Relaxed structures: amorphous SiO2/HfO2 with an oxide layer of 50% Gd and 50% Sn

Each slab has the added oxide between SiO2 below and HfO2 above. Learned potentials melted, quenched and relaxed it. DFT then relaxed only its middle, for up to 12 steps.

A slab (Gd4Hf24O110Si24Sn4), relaxed in r2SCAN:
166
Lattice="10.5 0 0 0 10.5 0 0 0 29" pbc="T T F"
O 0.8 4.905 5.067
O 2.121 7.28 5.051
O 0.813 2.128 5.412
O 10.127 7.461 5.422
O 3.674 9.359 5.356
O 4.831 1.484 5.46
O 3.021 3.514 5.527
Si 0.868 6.426 5.634
O 6.137 9.443 5.691
Si 1.425 3.586 5.815
O 0.05 10.174 5.825
Si 4.831 10.38 5.934
Si 3.241 7.932 6.022
Si 4.372 2.923 6.216
O 5.405 4.219 6.2
O 4.287 6.705 6.207
O 6.742 6.724 6.443
Si 9.913 8.779 6.375
Si 0.687 0.964 6.562
O 8.355 8.876 6.605
Si 6.857 8.357 6.687
Si 5.452 5.758 6.814
O 2.126 0.716 7.304
O 1.055 6.288 7.253
O 1.073 3.748 7.39
O 2.691 8.242 7.54
O 4.603 10.493 7.527
O 10.264 1.556 7.785
O 4.023 2.496 7.759
O 0.096 8.623 7.837
Si 1.317 7.613 8.143
Si 3.498 0.993 8.157
O 6.269 8.581 8.173
O 5.309 5.519 8.42
Si 0.381 2.865 8.545
Si 5.752 6.934 9.167
O 9.643 3.648 9.292
O 3.354 0.669 9.736
O 1.499 2.644 9.723
O 1.512 7.271 9.666
O 8.78 0.11 9.764
O 7.157 6.888 9.888
O 4.573 7.612 9.939
Sn 7.623 8.836 9.928
O 1.032 10.079 10.238
O 9.446 8.34 10.487
Si 9.995 9.863 10.656
O 7.819 2.61 10.924
Si 9.094 3.595 10.85
O 1.171 4.991 10.862
Si 2.48 10.415 10.883
Si 1.542 6.527 11.098
O 6.538 9.924 11.147
Si 1.339 3.426 11.174
O 3.237 9.133 11.445
O 8.717 5.011 11.534
Si 4.048 7.753 11.482
Sn 7.781 0.842 11.728
O 10.37 2.948 11.704
O 3.055 6.51 11.664
O 9.663 0.048 12.124
O 0.618 7.373 12.088
O 2.573 3.181 12.187
O 2.15 0.714 12.278
O 5.222 7.709 12.521
Si 2.946 1.903 13.145
Si 8.456 5.312 13.138
O 7.123 6.195 13.336
O 4.483 1.578 13.37
O 7.286 1.386 13.549
Si 0.327 7.215 13.693
O 8.239 3.882 13.836
O 9.781 5.973 13.791
Si 6.147 7.417 13.828
Gd 0.381 0.261 14.213
O 10.052 8.548 14.26
O 6.997 8.697 14.29
O 1.754 7.15 14.392
O 2.082 1.876 14.529
Si 8.202 2.436 14.537
O 9.642 1.82 14.737
Hf 5.609 1.315 15.08
O 5.257 7.175 15.19
O 7.154 2.42 15.741
O 4.423 2.481 16.041
O 5.156 10.123 16.004
O 1.437 4.463 16.209
Gd 2.536 7.909 16.236
O 0.897 9.803 16.207
Sn 2.551 2.901 16.333
Hf 6.568 8.439 16.321
Sn 9.725 8.479 16.334
O 8.201 7.169 16.505
O 8.185 9.857 16.451
O 0.543 7.011 16.967
O 2.443 1.46 17.741
O 5.964 6.845 17.938
Gd 7.931 5.406 17.976
O 2.995 6.61 17.994
O 9.828 1.319 18.139
Hf 1.152 5.329 18.084
O 2.693 9.268 18.145
Gd 4.564 0.211 18.233
O 6.482 1.377 18.164
O 2.993 4.052 18.164
O 6.132 4.163 18.194
O 9.896 4.32 18.167
O 6.42 9.305 18.22
O 9.862 9.213 18.291
Hf 0.979 0.13 18.443
Hf 8.082 0.207 18.482
Hf 4.59 5.417 18.62
O 0.986 6.861 19.633
O 8.151 6.943 19.555
Hf 6.363 2.772 19.671
Hf 9.796 2.854 19.656
Hf 2.818 7.998 19.725
Hf 6.287 8.003 19.725
O 4.478 1.751 19.782
Hf 2.76 2.769 19.768
O 1.093 1.602 19.902
Hf 9.833 7.974 19.851
O 8.137 1.667 19.965
O 8.058 4.142 20.103
O 1.141 4.183 20.062
O 4.548 6.847 20.053
O 4.551 9.347 20.117
O 4.539 4.208 20.228
O 1.087 9.406 20.176
O 8.066 9.433 20.183
O 2.818 3.023 21.799
O 6.315 3.025 21.801
O 9.817 3.02 21.803
O 2.817 8.271 21.815
O 6.316 8.273 21.816
O 9.816 8.269 21.814
O 2.818 0.297 22.003
O 6.32 0.298 22.005
O 9.818 0.292 22.008
O 2.817 5.55 22
O 6.322 5.55 22.005
O 9.819 5.547 22.001
Hf 1.068 4.435 22.285
Hf 4.568 4.438 22.285
Hf 8.07 4.435 22.289
Hf 1.069 9.683 22.299
Hf 4.568 9.685 22.299
Hf 8.067 9.683 22.301
Hf 2.819 1.774 23.385
Hf 6.318 1.773 23.386
Hf 9.819 1.769 23.387
Hf 2.818 7.016 23.395
Hf 6.32 7.018 23.396
Hf 9.82 7.016 23.395
O 1.069 0.625 23.817
O 4.569 0.626 23.816
O 8.069 0.624 23.821
O 1.071 3.064 23.756
O 4.564 3.066 23.756
O 8.064 3.062 23.758
O 1.068 5.869 23.816
O 4.568 5.87 23.815
O 8.074 5.869 23.819
O 1.068 8.311 23.771
O 4.567 8.311 23.771
O 8.063 8.309 23.772

A slab (Gd4Hf24O110Si24Sn4), relaxed in r2SCAN:
166
Lattice="10.5 0 0 0 10.5 0 0 0 29" pbc="T T F"
O 8.537 1.519 5.045
O 7.318 6.586 5.147
O 7.627 9.33 5.081
O 8.149 4.062 5.319
O 9.685 7.836 5.277
O 0.241 3.421 5.387
O 1.026 5.926 5.551
Si 9.214 2.897 5.704
O 5.529 4.662 5.691
Si 8.112 7.9 5.711
Si 7.677 0.293 5.775
O 2.837 4.144 5.939
Si 7.079 5.138 5.881
Si 0.442 7.311 6.129
O 6.146 0.677 6.209
Si 1.261 4.443 6.189
O 1.574 8.473 6.395
Si 4.309 4.074 6.617
O 4.557 2.524 6.929
O 8.451 0.153 7.193
O 9.367 2.627 7.302
O 7.882 7.853 7.332
Si 5.653 1.527 7.528
O 7.405 5.312 7.473
O 10.353 6.924 7.58
O 3.285 7.091 7.693
O 0.984 4.418 7.808
Si 2.449 8.462 7.779
Si 8.473 1.536 8.062
O 7.002 2.208 8.131
O 4.376 4.827 8.052
O 3.362 9.729 8.127
Si 7.291 6.694 8.321
O 5.745 7.101 8.469
Si 4.351 6.326 8.628
O 5.122 0.79 8.831
O 1.449 8.333 9.057
Si 0.203 7.326 9.158
Si 1.088 4.417 9.4
O 9.174 1.213 9.474
Si 3.993 10.364 9.484
O 7.891 6.48 9.778
O 0.57 5.899 9.933
O 2.508 3.93 9.965
O 10.471 3.485 10.132
O 3.72 6.387 10.092
O 9.671 8.112 10.148
O 2.838 0.696 10.229
O 4.712 9.355 10.519
Si 9.879 2.023 10.672
Si 8.272 7.664 10.87
O 5.02 3.406 11.039
O 7.2 8.818 11.094
Si 3.467 3.645 11.268
O 0.561 1.196 11.364
O 8.761 2.647 11.642
Si 2.155 1.008 11.675
Si 3.928 6.477 11.686
Si 5.867 9.592 11.688
O 6.239 0.627 11.838
O 5.526 6.6 11.864
O 2.786 2.45 12.138
Gd 9.609 4.748 12.17
O 3.336 5.002 12.235
O 8.448 6.816 12.231
Gd 6.627 2.622 12.259
O 2.98 7.549 12.399
O 2.477 10.397 12.768
O 7.678 4.453 13.116
O 5.246 9.088 13.117
O 0.705 4.043 13.45
Sn 6.736 6.161 13.356
Hf 3.378 8.938 13.772
O 8.899 9.36 14.175
O 9.919 1.796 14.367
O 5.307 5.375 14.459
Gd 2.828 4.9 14.609
O 9.479 6.706 14.639
Si 0.359 3.044 14.746
O 3.402 7.142 14.993
O 7.039 7.393 14.968
Si 8.578 8.04 15.07
O 1.824 2.74 15.413
O 2.373 9.519 15.499
Sn 9.341 0.279 15.578
O 9.979 4.148 15.608
Si 10.101 5.743 15.823
O 7.51 0.973 15.884
O 1.179 6.186 15.854
O 4.235 1.075 15.951
Hf 5.15 6.511 16.208
O 3.898 4.938 16.448
O 8.959 8.645 16.541
Sn 2.241 7.842 16.624
O 0.417 0.61 16.674
Hf 2.354 1.041 16.757
O 4.698 8.373 16.782
Sn 5.888 0.934 16.96
O 9.171 6.037 17.105
O 5.879 6.04 18.019
O 0.977 8.725 17.964
O 5.851 2.568 18.088
O 3.201 6.931 18.187
O 2.678 2.353 18.269
O 0.044 3.164 18.339
O 6.025 9.995 18.317
Gd 4.196 4.113 18.398
Hf 9.67 7.859 18.388
O 3.039 10.162 18.407
O 0.588 6.228 18.576
Hf 4.411 8.662 18.749
Hf 9.612 4.79 18.813
O 8.773 9.32 19.241
O 7.815 4.279 19.45
O 8.568 6.634 19.543
O 8.112 1.308 19.802
Hf 1.351 2.888 19.758
Hf 6.732 6.091 19.848
Hf 1.548 9.662 19.841
Hf 6.745 2.646 19.947
O 2.651 4.58 19.852
Hf 1.934 6.455 19.964
Hf 7.189 10.097 19.994
O 5.829 8.043 20.183
O 3.002 8.269 20.245
O 0.808 0.989 20.292
O 5.489 4.49 20.364
O 0.401 8.053 20.383
O 5.588 1.023 20.464
O 0.185 4.529 20.488
O 1.548 2.784 22.037
O 6.795 2.789 22.016
O 1.546 6.289 22.039
O 6.793 6.293 22.018
O 1.548 9.791 22.038
O 6.793 9.8 22.014
O 4.266 2.792 22.22
O 9.52 2.786 22.224
O 4.264 6.293 22.216
O 9.521 6.29 22.227
O 4.264 9.792 22.218
O 9.52 9.789 22.222
Hf 0.138 1.038 22.519
Hf 5.383 1.042 22.499
Hf 0.135 4.538 22.521
Hf 5.382 4.543 22.499
Hf 0.136 8.04 22.521
Hf 5.381 8.044 22.497
Hf 2.802 2.789 23.618
Hf 8.043 2.787 23.605
Hf 2.803 6.29 23.619
Hf 8.044 6.291 23.605
Hf 2.803 9.79 23.619
Hf 8.044 9.791 23.603
O 1.507 1.042 23.996
O 3.952 1.039 24.036
O 6.751 1.047 23.975
O 9.193 1.037 24.037
O 1.506 4.54 23.995
O 3.95 4.542 24.034
O 6.75 4.544 23.973
O 9.19 4.537 24.037
O 1.507 8.042 23.996
O 3.951 8.04 24.035
O 6.751 8.049 23.968
O 9.191 8.041 24.038

A slab (Gd4Hf24O110Si24Sn4), relaxed in r2SCAN:
166
Lattice="10.5 0 0 0 10.5 0 0 0 29" pbc="T T F"
O 0.289 7.352 5.11
O 8.168 8.371 5.108
O 5.524 9.154 5.24
O 7.539 0.433 5.268
O 8.546 5.795 5.318
O 2.95 8.216 5.315
O 7.878 3.098 5.644
Si 9.219 7.242 5.643
Si 7.068 9.426 5.71
O 3.415 0.221 5.97
O 9.895 1.526 6.037
O 10.325 4.081 6.015
Si 1.636 7.568 6.036
Si 4.06 9.236 5.969
Si 8.265 1.59 6.145
Si 8.732 4.411 6.136
O 1.94 2.366 6.163
Si 0.412 2.685 6.58
O 2.099 6.208 6.809
Si 2.875 1.327 7.014
O 1.203 8.597 7.226
O 9.375 7.399 7.26
O 7.112 9.356 7.342
O 4.313 8.902 7.52
O 7.849 1.303 7.724
O 4.19 2.051 7.66
O 8.316 4.594 7.68
O 6.337 6.83 7.951
Si 10.303 8.498 8.023
O 9.588 9.929 7.974
O 1.874 0.763 8.204
O 0.317 2.795 8.209
O 5.764 4.244 8.209
O 3.12 4.274 8.234
Si 2.657 5.803 8.284
Si 8.041 10.284 8.309
Si 6.965 5.322 8.385
Si 5.063 7.779 8.471
Si 4.426 3.384 8.563
O 3.954 6.67 8.739
Si 0.964 1.691 9.217
O 1.499 5.823 9.399
O 0.156 7.998 9.545
O 7.518 10.234 9.798
O 7.402 5.591 9.905
O 5.214 8.523 9.92
O 10.21 1.134 10.082
O 4.571 2.914 10.097
O 2.072 2.124 10.346
Si 0.656 6.7 10.451
O 4.138 0.358 10.658
Si 3.609 1.882 10.883
O 9.782 6.005 10.941
Si 8.214 6.384 11.049
O 8.09 8.011 10.969
Si 4.758 9.45 11.172
Si 7.675 9.534 11.239
Si 10.204 0.538 11.611
O 0.736 9.837 11.61
O 1.599 6.848 11.82
O 6.216 9.666 11.988
O 8.736 10.425 12.068
O 3.553 2.318 12.431
O 7.587 5.978 12.441
O 3.875 8.881 12.406
O 4.486 5.684 12.618
O 0.02 1.699 12.705
Gd 1.575 8.702 13.123
Sn 1.8 2.269 13.311
O 6.686 3.182 13.276
O 1.361 4.195 13.281
Sn 6.186 5.049 13.381
Sn 2.694 5.582 13.425
O 2.122 0.265 13.86
Gd 5.105 9.513 14.259
O 5.502 1.039 14.395
Si 6.56 2.214 14.61
O 10.4 8.441 14.656
O 2.3 7.059 14.854
O 7.088 5.837 14.994
O 7.979 1.657 15.118
O 7.245 8.769 15.117
O 3.58 4.83 15.174
O 2.507 2.134 15.349
O 5.165 7.403 15.274
Si 2.175 0.495 15.487
Gd 8.955 10.266 15.586
O 5.934 3.305 15.725
Si 6.781 7.319 15.704
O 3.433 10.044 15.928
O 0.694 0.134 16.035
Hf 0.503 7.508 16.255
Sn 3.93 3.281 16.444
Hf 3.727 6.546 16.461
O 9.984 5.874 16.706
Gd 7.522 4.621 16.929
O 7.269 6.946 17.207
O 9.625 8.581 17.339
O 4.799 5.058 17.388
O 4.478 1.668 17.485
O 1.967 6.292 17.561
O 1.834 8.732 17.621
O 9.219 0.767 17.727
O 2.213 3.607 17.656
O 4.537 7.859 17.739
O 9.225 3.645 17.889
O 2.021 0.828 18.035
Hf 3.637 10.066 18.04
Hf 0.506 4.707 18.097
Hf 0.34 10.163 18.212
O 5.555 10.128 18.62
O 6.564 3.422 18.683
Hf 9.134 2.102 19.247
Hf 8.975 7.6 19.192
Hf 5.552 1.698 19.258
Hf 2.055 7.512 19.345
Hf 2.266 2.361 19.353
Hf 5.286 4.866 19.356
Hf 5.586 8.257 19.457
O 0.483 3.325 19.57
O 4.061 3.347 19.641
O 0.226 6.085 19.615
O 0.215 8.626 19.615
O 7.521 8.718 19.598
O 6.97 6.08 19.736
O 3.508 8.846 19.735
O 0.194 0.871 19.839
O 3.779 6.18 19.829
O 3.715 0.878 19.868
O 7.399 1.165 19.852
O 2.007 2.12 21.442
O 5.503 2.117 21.441
O 9.007 2.115 21.441
O 1.999 7.368 21.437
O 5.506 7.366 21.439
O 9.009 7.365 21.439
O 2.005 4.842 21.632
O 5.507 4.84 21.632
O 9.006 4.837 21.628
O 2.006 10.094 21.633
O 5.506 10.09 21.631
O 9.006 10.089 21.63
Hf 0.257 0.71 21.924
Hf 3.757 0.711 21.925
Hf 7.257 0.707 21.923
Hf 0.255 5.959 21.921
Hf 3.756 5.957 21.92
Hf 7.258 5.957 21.921
Hf 2.005 3.374 23.025
Hf 5.506 3.372 23.024
Hf 9.006 3.373 23.023
Hf 2.004 8.622 23.021
Hf 5.505 8.623 23.02
Hf 9.006 8.622 23.022
O 0.256 2.082 23.396
O 3.757 2.083 23.397
O 7.255 2.081 23.393
O 0.254 4.524 23.45
O 0.255 7.331 23.395
O 3.752 7.332 23.388
O 7.258 7.331 23.391
O 7.255 9.772 23.45
O 3.755 4.524 23.45
O 7.257 4.523 23.451
O 0.255 9.773 23.451
O 3.756 9.773 23.45

A slab (Gd4Hf24O110Si24Sn4), relaxed in r2SCAN:
166
Lattice="10.5 0 0 0 10.5 0 0 0 29" pbc="T T F"
O 8.62 4.161 5.101
O 5.714 4.137 5.293
O 0.747 5.16 5.258
O 2.702 7.331 5.386
O 5.277 7.773 5.572
O 3.892 2.138 5.721
O 7.341 6.293 5.71
Si 7.195 4.681 5.771
Si 10.064 4.243 5.92
O 3.81 9.864 5.898
O 3.202 4.806 6.009
Si 2.022 5.938 5.975
Si 4.367 3.67 6.143
Si 3.845 8.242 6.14
O 0.061 2.708 6.269
Si 6.628 7.547 6.426
O 7.486 8.92 6.358
O 9.301 0.423 6.539
Si 3.911 0.792 6.678
Si 8.727 9.537 7.19
O 7.202 4.192 7.309
O 9.757 8.275 7.272
Si 9.943 1.676 7.394
O 9.688 4.899 7.372
O 1.394 6.51 7.358
O 2.667 0.768 7.689
O 5.21 1.019 7.674
O 4.679 3.568 7.733
O 3.847 7.892 7.744
O 6.277 7.185 7.993
Si 0.535 7.675 8.078
Si 8.517 4.153 8.229
O 8.979 2.593 8.345
O 1.433 8.998 8.322
O 0.371 0.977 8.525
O 8.257 10.079 8.64
Si 1.675 0.043 8.726
Si 5.148 2.332 8.661
Si 4.896 7.31 8.851
O 6.546 2.611 9.358
O 8.027 5.057 9.499
O 5.221 5.818 9.645
O 0.176 7.217 9.59
O 4.102 1.956 9.871
O 4.95 8.453 9.991
O 2.291 0.055 10.182
Si 8.521 10.321 10.256
Si 6.671 5.395 10.4
O 10.014 9.681 10.521
O 8.272 1.375 10.772
Si 6.941 2.4 10.915
Si 10.317 8.124 10.892
Si 3.361 0.995 10.963
O 7.597 9.426 11.268
O 6.813 4.031 11.411
O 6.814 6.592 11.451
O 9.061 7.385 11.572
Si 4.648 8.77 11.559
O 4.235 10.336 11.734
O 5.949 1.725 11.911
O 3.48 7.725 11.931
O 2.472 1.854 11.973
Si 7.464 7.946 12.139
O 0.895 8.013 12.087
O 5.875 8.592 12.613
Si 2.24 7.603 12.938
Si 1.834 2.131 13.448
O 4.643 4.966 13.394
O 1.882 6.083 13.362
Gd 6.642 0.414 13.476
O 1.091 3.6 13.491
Gd 9.899 6.228 13.495
O 7.987 7.737 13.687
O 0.796 0.928 13.829
Sn 6.401 4.333 13.9
O 8.393 4.716 13.931
O 8.708 0.096 14.159
Sn 2.866 4.469 14.206
O 2.412 8.562 14.206
O 3.117 2.437 14.405
O 6.848 2.458 14.439
Si 10.095 0.547 14.839
O 10.354 7.258 15.329
O 6.15 9.934 15.391
Gd 8.187 8.546 15.743
Gd 8.365 3.287 15.855
O 6.563 4.795 15.908
O 10.394 9.793 15.859
O 9.88 1.682 15.991
Sn 1.468 8.475 16.023
O 2.767 4.935 16.057
Sn 4.643 8.87 16.085
O 3.01 10.113 16.248
O 6.102 7.481 16.463
O 3.251 7.505 16.588
Hf 6.567 5.871 17.603
O 7.907 2.01 17.706
O 8.44 7.203 17.681
O 4.757 1.829 17.832
O 8.417 4.629 17.751
Hf 2.791 5.764 17.788
O 1.058 7.142 17.768
O 8.182 9.914 17.779
O 1.341 1.724 17.859
O 1.182 9.735 17.946
Hf 10.07 0.661 17.968
O 1.023 4.611 17.969
O 4.734 5.047 18.021
O 4.897 9.721 17.966
Hf 3.014 0.637 18.1
Hf 6.44 0.747 18.292
Hf 9.969 5.936 18.322
O 6.395 7.386 19.237
Hf 4.705 3.39 19.332
O 3.084 7.37 19.327
Hf 8.226 8.546 19.331
O 9.908 2.142 19.355
Hf 1.258 3.188 19.366
Hf 8.152 3.304 19.383
Hf 1.257 8.447 19.434
Hf 4.748 8.44 19.511
O 3.039 2.169 19.591
O 6.425 2.125 19.737
O 2.908 4.64 19.75
O 6.568 4.649 19.72
O 9.961 7.385 19.735
O 2.983 9.916 19.809
O 9.922 9.932 19.764
O 9.865 4.657 19.895
O 6.545 9.904 19.873
O 1.215 3.523 21.47
O 4.714 3.528 21.468
O 8.222 3.523 21.47
O 1.218 8.772 21.478
O 4.717 8.777 21.475
O 8.226 8.771 21.479
O 1.214 0.8 21.673
O 4.716 0.802 21.667
O 8.219 0.798 21.672
O 1.217 6.051 21.671
O 4.718 6.055 21.663
O 8.219 6.051 21.667
Hf 2.968 4.94 21.951
Hf 6.467 4.941 21.951
Hf 9.968 4.938 21.956
Hf 2.965 10.188 21.96
Hf 6.466 10.189 21.959
Hf 9.968 10.186 21.964
Hf 1.215 2.277 23.058
Hf 4.715 2.278 23.052
Hf 8.216 2.275 23.056
Hf 1.218 7.523 23.062
Hf 4.719 7.524 23.057
Hf 8.221 7.522 23.061
O 2.965 3.573 23.426
O 6.464 3.572 23.422
O 9.966 3.571 23.431
O 2.966 8.82 23.434
O 6.469 8.82 23.431
O 9.971 8.819 23.44
O 2.966 1.132 23.482
O 6.464 1.131 23.48
O 9.964 1.13 23.486
O 2.971 6.378 23.479
O 6.468 6.378 23.478
O 9.967 6.376 23.483

A slab (Gd4Hf24O110Si24Sn4), relaxed in r2SCAN:
166
Lattice="10.5 0 0 0 10.5 0 0 0 29" pbc="T T F"
O 6.755 5.609 5.33
O 3.919 6.022 5.32
O 9.316 6.219 5.337
O 10.026 8.776 5.336
O 8.464 3.611 5.504
O 1.366 6.71 5.502
O 8.96 0.891 5.719
Si 8.218 5.173 5.903
Si 10.4 7.28 5.904
O 2.693 2.35 6.017
Si 5.292 5.45 6.003
O 5.055 3.831 6.071
O 0.951 0.298 6.184
Si 9.948 10.167 6.186
Si 8.991 2.382 6.423
Si 2.692 6.386 6.354
O 4.995 1.237 6.711
Si 4.161 2.634 6.688
O 0.071 2.704 6.696
Si 1.38 1.749 6.782
O 3.12 7.67 7.248
O 5.299 9.043 7.322
O 2.547 5.173 7.447
O 5.401 6.365 7.37
O 8.339 5.241 7.522
O 10.437 7.407 7.535
O 9.418 9.768 7.685
Si 5.199 0.071 7.837
O 8.08 2.36 7.777
Si 4.609 7.704 7.905
O 3.86 3.095 8.211
O 1.715 1.569 8.346
O 6.625 0.3 8.545
Si 9.597 8.398 8.535
O 3.906 0.121 8.816
Si 3.162 4.442 8.775
O 8.208 7.57 8.804
Si 7.351 1.673 9.028
Si 8.342 5.941 8.963
O 6.827 5.599 9.436
Si 2.588 0.858 9.51
O 6.319 2.813 9.518
O 4.387 7.481 9.506
O 4.559 4.677 9.827
O 2.361 5.397 9.862
O 10.331 8.517 9.949
Si 6.131 4.316 10.111
O 9.28 5.244 10.064
O 1.758 10.16 10.15
O 8.288 1.189 10.257
Si 3.333 6.592 10.499
O 2.658 1.981 10.671
Si 1.135 8.867 10.835
O 2.239 7.731 10.875
O 7.062 4.315 11.503
O 6.319 10.21 11.547
Si 7.773 0.477 11.627
Si 8.609 4.984 11.56
O 4.195 6.399 11.858
O 8.837 9.863 12.075
O 8.431 6.497 12.16
Si 2.773 2.361 12.283
O 4.404 2.392 12.415
Gd 5.551 8.092 12.393
O 0.779 9.158 12.406
O 9.553 4.068 12.462
O 2.147 3.793 12.704
O 7.46 1.557 12.798
Sn 5.449 0.904 13.167
Si 9.886 9.51 13.245
O 2.172 1.281 13.348
O 1.437 6.414 13.374
O 4.557 9.66 13.554
Si 8.501 6.88 13.774
Gd 3.522 5.257 13.859
O 6.979 7.477 13.934
Sn 0.455 4.765 13.959
O 9.498 8.139 13.995
O 10.164 0.194 14.258
Gd 2.281 8.324 14.295
Gd 8.092 3.085 14.475
O 9.017 5.546 14.536
O 4.302 7.294 14.53
O 10.427 2.938 14.709
O 5.915 1.641 14.911
O 4.954 4.141 14.906
Hf 1.143 1.325 15.053
O 1.788 5.008 15.539
O 1.973 10.098 15.724
Hf 5.888 7.767 15.778
Sn 4.658 2.635 16.114
O 2.648 2.317 16.249
O 1.553 7.686 16.2
O 7.181 9.269 16.17
O 6.929 6.304 16.331
O 8.038 2.382 16.388
Hf 1.328 5.918 17.324
O 9.794 9.213 17.367
Si 8.154 9.392 17.449
O 5.348 1.222 17.517
Hf 1.404 9.268 17.48
O 0.667 0.987 17.624
O 5.381 3.807 17.633
O 9.977 6.521 17.608
O 5.087 7.601 17.618
O 0.212 4.069 17.699
Hf 7.115 2.419 18.07
Sn 1.651 2.759 18.072
O 7.726 4.382 18.199
O 8.023 0.301 18.306
O 2.724 4.635 18.311
Hf 6.883 6.2 18.307
O 2.206 7.494 18.547
O 7.801 8.137 18.479
O 3.128 9.824 18.574
Hf 4.493 0.68 19.238
Hf 9.82 0.816 19.243
O 3.211 2.263 19.209
Hf 4.043 7.986 19.239
Hf 4.341 4.051 19.31
Hf 9.447 4.374 19.3
Hf 9.68 7.532 19.277
O 8.594 2.44 19.448
O 5.284 5.948 19.645
O 0.216 9.447 19.705
O 5.676 2.436 19.818
O 0.502 2.46 19.798
O 0.374 5.899 19.841
O 8.311 6.098 19.77
O 5.397 9.442 19.79
O 4.396 0.706 21.41
O 9.646 0.711 21.407
O 4.4 4.207 21.41
O 9.649 4.212 21.409
O 4.402 7.712 21.413
O 9.653 7.704 21.41
O 1.671 0.706 21.603
O 6.921 0.707 21.606
O 1.675 4.207 21.605
O 6.925 4.208 21.604
O 1.68 7.706 21.604
O 6.927 7.705 21.606
Hf 0.557 2.457 21.891
Hf 5.807 2.457 21.893
Hf 0.559 5.957 21.894
Hf 5.811 5.956 21.894
Hf 0.56 9.454 21.89
Hf 5.808 9.455 21.895
Hf 3.142 0.705 22.992
Hf 8.392 0.707 22.991
Hf 3.142 4.204 22.994
Hf 8.394 4.207 22.993
Hf 3.146 7.705 22.995
Hf 8.396 7.705 22.994
O 1.993 2.454 23.42
O 4.434 2.456 23.362
O 7.244 2.458 23.421
O 9.684 2.459 23.36
O 1.996 5.956 23.424
O 4.437 5.954 23.363
O 7.247 5.956 23.423
O 9.688 5.956 23.366
O 1.995 9.454 23.419
O 4.437 9.457 23.367
O 7.246 9.455 23.42
O 9.686 9.458 23.358
